Relaxed crystal structures

Ca2O(OH)2 (P-3m1), relaxed in r2SCAN:
{"group": "P-3m1", "cell": {"a": 3.483, "c": 7.989}, "sites": [["O", "1a", 0, 0, 0], ["Ca", "2d", "1/3", "2/3", 0.1721], ["O", "2d", "1/3", "2/3", 0.6807], ["H", "2d", "1/3", "2/3", 0.5605]]}

Ca2MgTeO6 (P-1), relaxed in r2SCAN:
{"group": "P-1", "cell": {"a": 6.413, "b": 6.352, "c": 6.398, "alpha": 91.66, "beta": 90.92, "gamma": 92.08}, "sites": [["Te", "1a", 0, 0, 0], ["Te", "1h", 0.5, 0.5, 0.5], ["Mg", "2i", 0.2493, 0.4391, 0.9465], ["Ca", "2i", 0.9405, 0.2529, 0.4366], ["Ca", "2i", 0.4374, 0.9357, 0.2414], ["O", "2i", 0.4242, 0.5443, 0.2068], ["O", "2i", 0.2205, 0.4245, 0.5896], ["O", "2i", 0.5674, 0.2131, 0.4391], ["O", "2i", 0.2805, 0.1064, 0.9558], ["O", "2i", 0.9408, 0.2938, 0.0677], ["O", "2i", 0.0796, 0.9628, 0.2852]]}
